Relaxed structures from a DFT study of Sc in place of Al paired with a vacancy of N at the 180° domain wall on (11-20) in wurtzite AlN

They can include metastable forms and reference structures, such as a clean host or a free molecule. Learned potentials proposed many of the starting structures, and made any amorphous part.

The defect with the wall at one place (Al119N119Sc, charge +1), relaxed in r2SCAN+rVV10:
239
Lattice="9.9454 0 0 0 10.7515 0 -0.0003 2.6871 23.3518" pbc="T T T"
N 2.795 2.966 0.82
Al 4.71 2.979 0.827
N 7.766 2.968 0.82
Al 9.681 2.98 0.83
N 0.309 4.742 0.821
Al 2.224 4.729 0.828
N 5.28 4.742 0.818
Al 7.195 4.73 0.827
N 2.795 8.34 0.82
N 7.766 8.343 0.82
Al 4.71 8.353 0.827
Al 9.682 8.354 0.831
N 0.311 10.116 0.827
Al 2.226 10.104 0.83
N 5.279 10.117 0.82
Al 7.194 10.106 0.829
Al 4.695 0.272 2.348
Al 2.209 2.058 2.347
N 5.291 2.057 2.35
Al 7.181 2.059 2.346
Al 4.695 5.647 2.347
Al 9.668 5.647 2.348
Al 2.209 7.434 2.347
Al 7.181 7.434 2.347
N 2.806 0.274 2.353
N 7.777 0.274 2.352
Al 9.668 0.272 2.35
N 0.319 2.057 2.351
N 2.805 5.649 2.351
N 7.778 5.65 2.351
N 0.319 7.432 2.352
N 5.291 7.432 2.35
N 2.8 2.955 3.9
Al 4.697 2.957 3.898
N 7.772 2.956 3.899
Al 9.669 2.957 3.898
N 0.313 4.748 3.901
Al 2.211 4.746 3.899
N 5.286 4.748 3.9
Al 7.183 4.747 3.898
N 2.8 8.331 3.901
Al 4.697 8.333 3.898
N 7.772 8.331 3.9
Al 9.67 8.332 3.899
N 0.314 10.123 3.901
Al 2.211 10.122 3.899
N 5.286 10.124 3.9
Al 7.183 10.122 3.898
N 0.317 2.054 5.447
Al 2.207 2.056 5.449
N 5.289 2.054 5.448
Al 7.179 2.056 5.448
N 7.776 5.647 5.449
N 0.317 7.429 5.449
N 5.289 7.43 5.449
Al 7.179 7.432 5.45
N 2.803 11.023 5.45
Al 4.693 11.021 5.45
N 7.776 11.023 5.449
Al 9.666 11.021 5.45
N 2.803 5.647 5.45
Al 4.693 5.645 5.45
Al 9.666 5.645 5.451
Al 2.207 7.432 5.45
N 2.79 2.962 6.981
Al 4.705 2.975 6.968
N 7.763 2.963 6.977
Al 9.678 2.975 6.965
N 0.304 4.737 6.981
Al 2.22 4.726 6.971
N 5.277 4.737 6.98
Al 7.191 4.726 6.969
N 2.791 8.337 6.981
Al 4.706 8.349 6.97
N 7.763 8.338 6.98
Al 9.678 8.349 6.969
N 0.305 10.111 6.977
Al 2.22 10.1 6.968
N 5.276 10.113 6.979
Al 7.191 10.1 6.968
Al 2.893 2.035 8.606
N 4.806 2.048 8.609
Al 7.862 2.036 8.601
N 9.778 2.046 8.604
N 2.32 5.648 8.614
N 7.293 5.649 8.611
Al 0.406 5.661 8.609
Al 5.378 5.662 8.609
Al 2.893 7.411 8.609
N 4.807 7.424 8.611
Al 7.864 7.412 8.607
N 9.778 7.422 8.61
Al 0.405 11.034 8.603
N 2.319 11.025 8.61
Al 5.378 11.036 8.607
N 7.292 11.025 8.608
Al 0.425 2.958 10.109
N 2.311 2.957 10.143
Al 5.392 2.958 10.123
N 7.282 2.957 10.133
Al 2.909 4.744 10.131
N 4.798 4.742 10.143
Al 7.879 4.742 10.127
N 9.771 4.738 10.146
Al 0.421 8.326 10.126
N 2.311 8.33 10.143
Al 5.393 8.33 10.129
N 7.284 8.33 10.141
Al 2.909 10.114 10.124
N 4.798 10.116 10.141
Al 7.878 10.114 10.122
N 9.768 10.111 10.134
Al 7.873 2.05 11.661
N 9.771 2.048 11.67
Al 2.91 2.051 11.678
N 4.803 2.059 11.689
Al 0.423 5.64 11.684
N 2.316 5.637 11.697
Al 5.393 5.643 11.686
N 7.293 5.637 11.692
Al 2.908 7.432 11.687
N 4.804 7.432 11.692
Al 7.876 7.43 11.684
N 9.776 7.426 11.691
Al 0.425 11.01 11.664
N 2.317 11.017 11.687
Al 5.39 11.016 11.681
N 7.288 11.016 11.684
Al 0.426 2.95 13.171
Al 5.391 2.962 13.222
N 7.299 2.957 13.22
N 4.804 4.745 13.245
Al 2.908 4.756 13.246
Al 7.878 4.757 13.241
Al 0.427 8.327 13.225
N 2.321 8.335 13.242
Al 5.392 8.327 13.237
N 7.289 8.329 13.237
Al 2.911 10.121 13.228
N 4.805 10.123 13.242
Al 7.874 10.109 13.218
N 9.773 10.121 13.218
N 2.313 2.946 13.253
N 9.783 4.73 13.267
Al 7.783 2.032 14.746
Al 2.952 2.059 14.792
N 4.853 2.058 14.791
Al 0.435 5.689 14.794
N 2.329 5.651 14.8
Al 5.396 5.652 14.791
N 7.29 5.653 14.786
Al 2.914 7.447 14.798
N 4.809 7.442 14.797
Al 7.881 7.447 14.792
N 9.781 7.468 14.786
Al 0.427 10.968 14.754
N 2.315 11.034 14.791
Al 5.392 11.001 14.792
N 7.301 10.999 14.785
Sc 0.324 2.924 16.291
N 7.393 2.95 16.334
N 2.39 2.954 16.341
N 2.319 8.342 16.349
N 7.301 8.336 16.349
N 4.807 10.128 16.346
N 9.785 10.162 16.343
Al 5.416 2.96 16.355
Al 2.934 4.761 16.356
N 4.84 4.75 16.35
Al 7.869 4.802 16.355
N 9.751 4.875 16.354
Al 0.425 8.342 16.354
Al 5.399 8.332 16.354
Al 2.91 10.128 16.36
Al 7.881 10.124 16.36
Al 2.933 2.063 17.918
N 4.84 2.065 17.902
Al 0.431 5.682 17.927
N 2.329 5.651 17.901
Al 5.396 5.655 17.919
N 7.29 5.655 17.914
Al 2.913 7.447 17.91
N 4.809 7.444 17.902
Al 7.884 7.448 17.916
N 9.783 7.469 17.912
Al 0.435 11.001 17.946
N 2.33 11.025 17.907
Al 5.396 11.013 17.912
N 7.29 11.01 17.904
Al 7.869 12.793 17.954
N 9.751 12.762 18.009
Al 0.431 2.963 19.5
N 2.329 2.958 19.457
Al 5.396 2.966 19.472
N 7.289 2.966 19.468
Al 2.911 4.754 19.463
N 4.806 4.754 19.458
Al 7.885 4.755 19.466
N 9.785 4.756 19.457
Al 0.428 8.336 19.478
N 2.324 8.334 19.459
Al 5.395 8.335 19.464
N 7.291 8.333 19.461
Al 2.914 10.125 19.47
N 4.808 10.128 19.459
Al 7.883 10.12 19.47
N 9.78 10.116 19.476
N 2.315 5.65 21.008
Al 0.426 5.65 21.026
Al 5.398 5.65 21.021
N 7.289 5.651 21.01
Al 2.913 7.435 21.021
N 4.802 7.435 21.008
Al 7.883 7.436 21.022
N 9.774 7.432 21.013
Al 0.425 11.027 21.03
N 2.315 11.027 21.009
Al 5.399 11.026 21.02
N 7.29 11.028 21.008
Al 2.913 12.811 21.024
N 4.802 12.811 21.009
Al 7.886 12.814 21.03
N 9.775 12.813 21.034
N 2.326 2.967 22.544
Al 5.381 2.979 22.542
N 7.295 2.969 22.545
Al 2.897 4.73 22.54
N 4.811 4.743 22.539
Al 7.868 4.731 22.542
N 9.783 4.742 22.544
N 2.325 8.341 22.54
N 7.297 8.343 22.541
Al 0.409 8.354 22.544
Al 5.382 8.355 22.54
Al 2.896 10.104 22.541
N 4.811 10.118 22.539
Al 7.869 10.105 22.542
N 9.783 10.116 22.545
Al 0.411 2.981 22.556

The defect with the wall at one place (Al119N119Sc, charge +1), relaxed in r2SCAN+rVV10:
239
Lattice="9.9454 0 0 0 10.7515 0 -0.0003 2.6871 23.3518" pbc="T T T"
N 2.808 2.963 0.814
Al 4.722 2.974 0.813
N 7.78 2.962 0.816
Al 9.695 2.972 0.809
N 0.322 4.735 0.81
Al 2.238 4.725 0.807
N 5.294 4.737 0.815
Al 7.207 4.724 0.812
N 2.806 8.338 0.817
N 7.78 8.338 0.82
Al 4.721 8.351 0.815
Al 9.694 8.351 0.815
N 0.322 10.111 0.816
Al 2.236 10.101 0.813
N 5.293 10.114 0.817
Al 7.207 10.101 0.815
N 0.332 2.049 2.34
Al 2.222 2.051 2.328
N 5.302 2.054 2.347
Al 7.191 2.052 2.33
N 2.818 5.647 2.34
Al 4.708 5.647 2.329
N 7.788 5.646 2.349
Al 9.675 5.648 2.315
Al 2.221 7.432 2.333
N 5.301 7.431 2.349
Al 7.191 7.433 2.337
N 2.816 11.02 2.347
Al 4.707 11.019 2.336
N 7.789 11.02 2.349
Al 9.678 11.015 2.332
N 0.329 7.427 2.352
Al 9.675 2.947 3.869
N 2.812 2.954 3.891
Al 4.71 2.954 3.888
N 7.783 2.954 3.893
N 0.328 4.737 3.876
Al 2.227 4.739 3.867
N 5.297 4.748 3.895
Al 7.191 4.74 3.884
N 2.806 8.326 3.898
Al 4.707 8.332 3.892
N 7.784 8.326 3.903
Al 9.677 8.329 3.89
N 0.324 10.116 3.897
Al 2.224 10.119 3.89
N 5.296 10.121 3.898
Al 7.192 10.121 3.893
Al 2.226 2.047 5.424
N 0.327 2.059 5.424
N 5.295 2.061 5.448
Al 7.189 2.059 5.434
N 2.8 5.647 5.426
Al 9.674 5.639 5.377
Al 4.709 5.651 5.428
Al 2.222 7.446 5.447
N 2.811 11.018 5.443
Al 4.708 11.016 5.443
N 7.779 11.024 5.449
Al 9.673 11.016 5.431
N 7.787 5.635 5.459
N 0.317 7.42 5.473
N 5.296 7.434 5.451
Al 7.192 7.445 5.452
N 2.799 2.936 6.992
Al 4.708 2.939 6.999
Al 9.674 2.905 6.961
N 7.786 2.971 6.998
Al 2.317 4.722 6.952
N 5.247 4.747 6.997
Al 7.148 4.748 6.998
N 2.81 8.342 6.992
Al 4.705 8.341 6.997
N 7.771 8.34 7.006
Al 9.666 8.378 7.001
Al 2.219 10.136 6.998
N 5.291 10.131 7.004
Al 7.186 10.136 7.004
N 0.319 10.157 6.992
N 0.315 2.1 8.55
N 2.708 5.639 8.541
N 7.71 5.643 8.547
Sc 9.777 5.613 8.498
Al 2.219 2.062 8.566
N 5.293 2.066 8.552
Al 7.19 2.066 8.566
Al 4.684 5.649 8.562
N 5.261 7.439 8.556
Al 7.167 7.449 8.562
Al 2.232 7.491 8.561
N 0.349 7.563 8.56
N 2.8 11.025 8.555
Al 4.702 11.021 8.56
N 7.781 11.031 8.555
Al 9.675 11.03 8.56
N 2.81 2.947 10.111
Al 4.704 2.95 10.119
N 7.771 2.962 10.113
N 5.261 4.753 10.108
Al 7.167 4.752 10.123
N 2.811 8.344 10.12
Al 4.704 8.343 10.125
N 7.771 8.339 10.107
Al 9.669 8.371 10.133
Al 2.217 10.137 10.122
N 5.292 10.133 10.108
Al 7.188 10.135 10.117
N 0.318 10.158 10.118
Al 9.665 2.938 10.152
N 0.349 4.699 10.215
Al 2.232 4.73 10.16
N 0.32 2.053 11.682
Al 2.218 2.057 11.677
N 5.292 2.065 11.665
Al 7.186 2.062 11.676
N 7.772 5.647 11.663
N 2.812 5.654 11.675
Al 4.704 5.654 11.678
Al 9.669 5.651 11.707
N 0.315 7.445 11.663
Al 2.215 7.444 11.672
N 5.294 7.443 11.664
Al 7.189 7.443 11.67
N 2.809 11.022 11.667
Al 4.705 11.024 11.67
N 7.776 11.023 11.666
Al 9.672 11.024 11.684
N 2.81 2.966 13.215
Al 4.701 2.963 13.226
N 7.785 2.964 13.216
Al 9.676 2.964 13.237
N 0.325 4.75 13.24
N 5.299 4.748 13.215
Al 7.187 4.748 13.23
Al 2.214 4.751 13.236
N 2.811 8.339 13.216
Al 4.702 8.339 13.227
N 7.785 8.338 13.214
Al 9.674 8.339 13.232
N 0.326 10.121 13.219
Al 2.217 10.124 13.228
N 5.298 10.123 13.214
Al 7.187 10.123 13.227
Al 2.231 2.043 14.748
Al 7.204 2.041 14.747
N 5.289 2.055 14.745
Al 4.719 5.668 14.748
N 0.317 7.431 14.75
Al 2.232 7.419 14.748
N 5.289 7.431 14.745
Al 7.203 7.419 14.746
N 2.803 11.032 14.747
Al 4.718 11.043 14.745
N 7.776 11.03 14.746
Al 9.691 11.042 14.75
N 0.317 2.053 14.751
N 2.805 5.657 14.751
N 7.774 5.655 14.75
Al 9.688 5.67 14.762
Al 0.418 2.979 16.389
N 2.334 2.968 16.378
Al 5.39 2.978 16.385
N 7.305 2.965 16.378
Al 2.906 4.73 16.387
N 4.821 4.741 16.378
Al 7.874 4.728 16.388
N 9.789 4.74 16.385
N 2.334 8.344 16.378
N 7.305 8.342 16.377
Al 0.419 8.356 16.387
Al 5.391 8.355 16.385
Al 2.905 10.106 16.385
N 4.82 10.118 16.376
Al 7.876 10.105 16.386
N 9.791 10.117 16.379
Al 0.432 5.648 17.908
N 2.322 5.65 17.91
Al 5.404 5.648 17.906
N 7.294 5.65 17.911
Al 2.918 7.435 17.904
N 4.809 7.433 17.908
Al 7.891 7.434 17.905
N 9.781 7.432 17.909
Al 0.432 11.023 17.906
N 2.322 11.026 17.909
Al 5.405 11.023 17.905
N 7.295 11.025 17.909
Al 2.918 12.81 17.905
N 4.808 12.808 17.908
Al 7.891 12.809 17.905
N 9.781 12.808 17.91
Al 0.43 2.957 19.457
N 2.327 2.956 19.458
Al 5.403 2.957 19.456
N 7.3 2.955 19.459
Al 2.917 4.747 19.456
N 4.813 4.748 19.458
Al 7.889 4.747 19.457
N 9.786 4.748 19.459
Al 0.43 8.333 19.456
N 2.327 8.332 19.457
Al 5.403 8.334 19.456
N 7.3 8.331 19.458
Al 2.917 10.123 19.456
N 4.814 10.124 19.458
Al 7.889 10.123 19.457
N 9.786 10.124 19.459
Al 0.434 5.645 21.008
N 2.324 5.648 21.007
Al 5.406 5.645 21.008
N 7.296 5.648 21.008
Al 2.921 7.433 21.006
N 4.811 7.431 21.006
Al 7.892 7.432 21.007
N 9.782 7.43 21.005
Al 0.433 11.021 21.009
N 2.324 11.024 21.007
Al 5.406 11.021 21.008
N 7.296 11.023 21.008
Al 2.92 12.808 21.008
N 4.81 12.806 21.007
Al 7.892 12.808 21.008
N 9.783 12.806 21.007
Al 0.421 2.974 22.527
N 2.336 2.963 22.538
Al 5.394 2.974 22.528
N 7.309 2.962 22.539
Al 2.909 4.725 22.525
N 4.823 4.737 22.537
Al 7.879 4.725 22.526
N 9.794 4.736 22.535
N 2.336 8.34 22.535
N 7.309 8.339 22.539
Al 0.422 8.351 22.523
Al 5.394 8.351 22.526
Al 2.908 10.102 22.527
N 4.823 10.114 22.538
Al 7.88 10.102 22.529
N 9.795 10.113 22.539

The defect with the wall at one place (Al119N119Sc, charge +1), relaxed in r2SCAN+rVV10:
239
Lattice="9.9454 0 0 0 10.7515 0 -0.0003 2.6871 23.3518" pbc="T T T"
N 2.796 2.964 0.818
Al 4.711 2.976 0.819
N 7.769 2.964 0.817
Al 9.684 2.976 0.819
N 0.31 4.738 0.817
Al 2.225 4.726 0.819
N 5.282 4.739 0.816
Al 7.197 4.727 0.818
N 2.797 8.34 0.817
N 7.769 8.34 0.816
Al 4.711 8.352 0.818
Al 9.683 8.351 0.818
N 0.311 10.114 0.815
Al 2.225 10.102 0.817
N 5.282 10.115 0.815
Al 7.197 10.103 0.815
N 2.806 0.271 2.348
Al 4.696 0.27 2.336
N 7.779 0.271 2.344
Al 9.669 0.269 2.333
N 0.32 2.054 2.349
Al 2.21 2.056 2.338
N 5.292 2.054 2.348
Al 7.182 2.056 2.337
N 2.806 5.646 2.349
Al 4.696 5.645 2.338
N 7.779 5.646 2.348
Al 9.669 5.644 2.337
N 0.32 7.428 2.345
Al 2.21 7.431 2.337
N 5.292 7.43 2.347
Al 7.182 7.431 2.335
N 2.8 2.952 3.9
Al 4.697 2.956 3.891
N 7.773 2.953 3.898
Al 9.67 2.955 3.889
N 0.314 4.744 3.896
Al 2.212 4.743 3.89
N 5.287 4.746 3.897
Al 7.184 4.744 3.889
N 2.8 8.328 3.897
Al 4.696 8.33 3.888
N 7.772 8.328 3.894
Al 9.67 8.328 3.883
N 0.314 10.12 3.891
Al 2.212 10.119 3.888
N 5.285 10.122 3.896
Al 7.181 10.119 3.881
N 0.316 2.05 5.449
Al 2.207 2.055 5.444
N 5.289 2.054 5.449
Al 7.179 2.057 5.442
N 2.804 5.643 5.447
Al 4.694 5.641 5.443
N 7.776 5.642 5.447
Al 9.666 5.638 5.441
N 0.318 7.423 5.438
Al 2.209 7.427 5.44
N 5.288 7.427 5.445
Al 7.177 7.425 5.435
N 2.802 11.02 5.449
Al 4.692 11.022 5.438
N 7.774 11.023 5.436
Al 9.661 11.022 5.424
Al 9.67 8.344 6.941
Al 7.186 10.096 6.939
N 2.784 2.956 6.985
Al 4.699 2.971 6.968
N 7.769 2.959 6.981
Al 9.68 2.971 6.965
N 0.307 4.731 6.978
Al 2.225 4.724 6.967
N 5.273 4.733 6.979
Al 7.189 4.722 6.964
N 2.791 8.335 6.977
Al 4.707 8.347 6.962
N 7.759 8.337 6.968
N 0.303 10.104 6.956
Al 2.224 10.093 6.96
N 5.275 10.114 6.974
Al 2.885 2.042 8.618
N 4.802 2.045 8.612
N 9.777 2.039 8.637
Al 7.86 2.053 8.614
N 7.291 5.648 8.603
Al 0.412 5.66 8.597
N 2.323 5.655 8.609
Al 5.376 5.658 8.608
Al 2.898 7.413 8.602
N 4.809 7.428 8.608
Al 7.858 7.402 8.588
N 9.775 7.425 8.583
Al 0.382 11.028 8.552
N 2.293 11.017 8.626
Al 5.382 11.043 8.593
N 7.31 11.029 8.581
Al 0.432 3.004 10.136
N 2.319 2.966 10.148
Al 5.392 2.966 10.133
N 7.279 2.97 10.133
N 4.8 4.75 10.144
Al 2.912 4.756 10.139
Al 7.88 4.758 10.134
N 9.772 4.777 10.134
Al 0.426 8.281 10.094
Al 5.394 8.318 10.133
N 7.296 8.318 10.13
N 2.304 8.352 10.138
Al 2.949 10.123 10.133
N 4.843 10.119 10.134
Al 7.803 10.095 10.082
Sc 0.325 10.992 11.639
Al 2.932 2.073 11.703
N 4.838 2.063 11.695
Al 7.866 2.114 11.701
N 9.748 2.19 11.7
Al 5.396 5.646 11.699
N 7.298 5.649 11.693
Al 0.423 5.656 11.699
N 2.317 5.655 11.693
Al 2.908 7.441 11.706
N 4.806 7.442 11.689
Al 7.878 7.437 11.705
N 9.782 7.479 11.686
N 2.39 11.018 11.688
Al 5.416 11.023 11.698
N 7.394 11.012 11.674
N 2.328 2.965 13.246
N 4.807 4.757 13.246
N 7.29 8.323 13.249
N 4.84 10.129 13.245
Al 0.43 2.997 13.272
Al 5.395 2.967 13.262
N 7.288 2.968 13.259
Al 2.911 4.76 13.254
Al 7.882 4.761 13.259
N 9.781 4.784 13.256
Al 0.435 8.315 13.289
N 2.329 8.338 13.252
Al 5.396 8.326 13.256
Al 2.934 10.127 13.262
Al 7.868 10.106 13.296
N 9.751 10.076 13.353
Al 2.911 2.068 14.81
N 4.806 2.067 14.802
Al 7.885 2.069 14.812
N 9.785 2.069 14.801
Al 0.427 5.649 14.824
N 2.324 5.648 14.804
Al 5.394 5.647 14.81
N 7.291 5.647 14.805
Al 2.914 7.438 14.816
N 4.808 7.44 14.802
Al 7.882 7.434 14.816
N 9.78 7.429 14.819
Al 0.431 11.027 14.847
N 2.329 11.024 14.802
Al 5.396 11.03 14.817
N 7.289 11.031 14.811
Al 0.423 2.961 16.368
N 2.32 2.96 16.355
Al 5.396 2.961 16.362
N 7.294 2.96 16.356
N 9.779 4.748 16.36
Al 2.91 4.751 16.362
N 4.807 4.751 16.354
Al 7.881 4.751 16.363
Al 0.422 8.337 16.371
N 2.32 8.337 16.356
Al 5.397 8.336 16.361
N 7.295 8.338 16.354
Al 2.911 10.127 16.365
N 4.807 10.127 16.355
Al 7.884 10.129 16.37
N 9.781 10.13 16.379
Al 2.909 2.064 17.912
N 4.806 2.063 17.905
Al 7.88 2.063 17.914
N 9.778 2.063 17.91
Al 0.422 5.646 17.915
N 2.319 5.647 17.906
Al 5.394 5.647 17.911
N 7.292 5.648 17.907
Al 2.908 7.439 17.913
N 4.806 7.439 17.905
Al 7.881 7.439 17.913
N 9.778 7.437 17.911
Al 0.424 11.025 17.927
N 2.321 11.024 17.909
Al 5.394 11.023 17.914
N 7.291 11.024 17.91
Al 0.422 2.96 19.462
N 2.319 2.958 19.459
Al 5.394 2.959 19.459
N 7.292 2.959 19.459
Al 2.908 4.75 19.459
Al 7.88 4.75 19.46
N 4.805 4.75 19.457
N 9.778 4.75 19.46
Al 0.422 8.334 19.463
N 2.319 8.334 19.459
Al 5.394 8.335 19.459
N 7.292 8.334 19.459
Al 2.909 10.125 19.461
N 4.806 10.126 19.459
Al 7.881 10.125 19.462
N 9.778 10.125 19.466
Al 0.424 5.648 21.015
N 2.315 5.649 21.008
Al 5.397 5.648 21.013
N 7.287 5.65 21.008
Al 2.911 7.434 21.013
N 4.801 7.433 21.006
Al 7.883 7.434 21.013
N 9.773 7.432 21.009
Al 0.425 11.024 21.018
N 2.315 11.025 21.009
Al 5.397 11.024 21.014
N 7.287 11.026 21.009
Al 2.911 12.81 21.013
N 4.801 12.809 21.006
Al 7.883 12.81 21.013
N 9.774 12.808 21.008
Al 0.411 2.977 22.532
N 2.326 2.965 22.538
Al 5.383 2.977 22.531
N 7.298 2.965 22.538
Al 2.897 4.728 22.532
N 4.812 4.74 22.538
Al 7.87 4.728 22.532
N 9.785 4.739 22.539
N 2.326 8.34 22.539
N 7.298 8.34 22.538
Al 0.411 8.352 22.533
Al 5.383 8.352 22.532
Al 2.897 10.103 22.532
N 4.812 10.115 22.538
Al 7.869 10.103 22.532
N 9.785 10.114 22.54

The defect with the wall at one place (Al119N119Sc, charge +1), relaxed in r2SCAN+rVV10:
239
Lattice="9.9454 0 0 0 10.7515 0 -0.0003 2.6871 23.3518" pbc="T T T"
N 2.798 2.963 0.819
Al 4.713 2.975 0.819
N 7.771 2.964 0.818
Al 9.686 2.975 0.82
N 0.313 4.737 0.817
Al 2.227 4.726 0.819
N 5.285 4.738 0.816
Al 7.199 4.726 0.818
N 2.799 8.339 0.817
N 7.771 8.34 0.817
Al 4.713 8.351 0.818
Al 9.686 8.35 0.818
N 0.313 10.113 0.816
Al 2.227 10.102 0.818
N 5.285 10.114 0.815
Al 7.199 10.102 0.816
N 2.809 0.27 2.349
Al 4.699 0.269 2.335
N 7.783 0.27 2.346
Al 9.672 0.268 2.335
Al 2.213 2.055 2.339
N 5.296 2.054 2.348
Al 7.186 2.055 2.337
N 2.809 5.645 2.35
Al 4.699 5.644 2.337
N 7.782 5.645 2.348
Al 9.672 5.642 2.338
N 0.323 7.427 2.345
Al 2.213 7.43 2.336
N 5.295 7.429 2.346
Al 7.185 7.43 2.334
N 0.323 2.052 2.35
N 2.804 2.952 3.9
Al 4.702 2.954 3.892
N 7.778 2.951 3.898
Al 9.675 2.952 3.895
N 0.319 4.741 3.896
Al 2.216 4.743 3.894
N 5.291 4.744 3.896
Al 7.188 4.742 3.89
N 2.805 8.328 3.896
Al 4.702 8.328 3.89
N 7.778 8.328 3.894
Al 9.675 8.325 3.887
N 0.319 10.117 3.894
Al 2.217 10.119 3.891
N 5.291 10.12 3.894
Al 7.188 10.118 3.886
Al 2.217 2.057 5.443
Al 7.187 2.056 5.437
Al 4.7 5.638 5.438
N 7.777 5.636 5.448
Al 9.675 5.632 5.438
N 0.318 7.425 5.442
Al 2.216 7.428 5.436
N 5.289 7.43 5.446
Al 7.185 7.425 5.429
Al 4.7 11.019 5.431
N 7.78 11.016 5.445
Al 9.676 11.018 5.426
N 0.319 2.053 5.456
N 5.29 2.057 5.45
N 2.802 5.637 5.452
N 2.803 11.016 5.451
N 7.786 2.95 6.999
Al 9.674 2.944 7.004
N 2.801 2.951 7.009
Al 4.694 2.956 6.995
N 0.321 4.729 7.003
Al 2.212 4.741 7.002
N 5.291 4.738 6.997
Al 7.182 4.737 6.991
N 2.807 8.334 6.995
Al 4.695 8.328 6.988
N 7.777 8.33 6.99
Al 9.666 8.322 6.974
N 0.324 10.107 6.99
Al 2.221 10.117 6.996
N 5.296 10.116 6.99
Al 7.177 10.106 6.966
Al 2.234 2.031 8.535
N 5.288 2.053 8.528
Al 7.196 2.058 8.52
N 7.764 5.645 8.52
N 2.791 5.657 8.532
Al 4.706 5.657 8.517
Al 9.676 5.662 8.508
N 0.305 7.427 8.507
Al 2.223 7.418 8.513
N 5.276 7.424 8.523
Al 7.188 7.397 8.497
N 2.815 11.018 8.535
Al 4.725 11.046 8.501
N 7.767 11.018 8.525
Al 9.658 11.008 8.483
N 0.305 2.015 8.564
N 7.305 8.308 10.148
Al 0.368 8.35 10.114
N 4.896 10.118 10.146
Al 7.664 10.09 10.109
Al 0.42 3.023 10.164
N 2.331 2.972 10.163
Al 5.383 2.988 10.162
N 7.295 2.976 10.153
Al 2.898 4.741 10.17
N 4.811 4.748 10.162
Al 7.868 4.742 10.164
N 9.786 4.775 10.153
Al 5.376 8.318 10.16
N 2.299 8.369 10.157
Al 2.96 10.1 10.161
Sc 0.32 10.986 11.615
Al 2.929 2.074 11.695
N 4.827 2.064 11.696
Al 7.867 2.115 11.699
N 9.742 2.18 11.699
Al 5.393 5.648 11.695
Al 0.422 5.665 11.692
N 2.309 5.661 11.694
N 7.289 5.654 11.696
Al 2.894 7.444 11.696
N 4.789 7.438 11.691
Al 7.881 7.435 11.704
N 9.773 7.478 11.686
N 2.384 11.022 11.678
Al 5.408 11.034 11.708
N 7.372 11.024 11.686
N 2.324 2.964 13.243
N 4.802 4.76 13.246
N 7.281 8.324 13.247
N 4.829 10.13 13.247
Al 0.426 2.996 13.27
Al 5.391 2.971 13.264
N 7.284 2.969 13.258
Al 2.906 4.761 13.255
Al 7.88 4.762 13.261
N 9.778 4.785 13.252
Al 0.428 8.317 13.286
N 2.322 8.339 13.251
Al 5.387 8.328 13.256
Al 2.923 10.127 13.261
Al 7.864 10.106 13.297
N 9.747 10.08 13.342
Al 2.906 2.069 14.807
N 4.802 2.067 14.801
Al 7.88 2.07 14.812
N 9.78 2.07 14.799
Al 0.422 5.649 14.821
N 2.319 5.649 14.803
Al 5.39 5.649 14.81
N 7.287 5.648 14.805
Al 2.908 7.439 14.814
N 4.803 7.441 14.802
Al 7.877 7.435 14.815
N 9.774 7.43 14.817
Al 0.425 11.028 14.839
N 2.323 11.025 14.799
Al 5.391 11.03 14.818
N 7.284 11.031 14.811
Al 0.42 2.961 16.366
N 2.317 2.96 16.354
Al 5.393 2.961 16.362
N 7.29 2.96 16.356
N 9.776 4.749 16.358
Al 2.907 4.751 16.361
N 4.803 4.752 16.354
Al 7.878 4.752 16.363
Al 0.418 8.338 16.369
N 2.316 8.337 16.355
Al 5.393 8.337 16.361
N 7.291 8.339 16.354
Al 2.907 10.128 16.363
N 4.802 10.128 16.355
Al 7.88 10.13 16.369
N 9.777 10.13 16.375
Al 2.906 2.064 17.911
N 4.804 2.063 17.905
Al 7.878 2.064 17.913
N 9.776 2.063 17.909
Al 0.419 5.647 17.914
N 2.317 5.648 17.906
Al 5.392 5.647 17.911
N 7.289 5.648 17.907
Al 2.906 7.439 17.912
N 4.803 7.439 17.904
Al 7.878 7.439 17.912
N 9.775 7.438 17.91
Al 0.421 11.025 17.925
N 2.318 11.024 17.908
Al 5.391 11.024 17.913
N 7.288 11.025 17.91
Al 0.421 2.96 19.461
N 2.318 2.958 19.458
Al 5.393 2.959 19.459
N 7.29 2.959 19.459
Al 2.907 4.75 19.459
Al 7.879 4.75 19.459
N 4.804 4.751 19.457
N 9.777 4.75 19.46
Al 0.42 8.334 19.462
N 2.318 8.334 19.459
Al 5.393 8.335 19.459
N 7.29 8.334 19.459
Al 2.908 10.125 19.46
N 4.804 10.126 19.458
Al 7.879 10.125 19.462
N 9.776 10.125 19.465
Al 0.424 5.647 21.014
N 2.315 5.649 21.008
Al 5.397 5.647 21.013
N 7.287 5.649 21.008
Al 2.911 7.434 21.013
N 4.801 7.432 21.006
Al 7.883 7.434 21.013
N 9.773 7.432 21.009
Al 0.425 11.023 21.017
N 2.315 11.025 21.008
Al 5.397 11.023 21.013
N 7.287 11.025 21.009
Al 2.911 12.81 21.012
N 4.801 12.808 21.006
Al 7.883 12.81 21.013
N 9.774 12.808 21.008
Al 0.412 2.976 22.532
N 2.327 2.964 22.539
Al 5.384 2.976 22.531
N 7.299 2.965 22.538
Al 2.898 4.727 22.532
N 4.813 4.739 22.538
Al 7.871 4.728 22.532
N 9.786 4.739 22.539
N 2.327 8.34 22.539
N 7.299 8.34 22.538
Al 0.412 8.351 22.533
Al 5.384 8.351 22.532
Al 2.898 10.102 22.532
N 4.813 10.114 22.537
Al 7.871 10.103 22.532
N 9.786 10.114 22.539
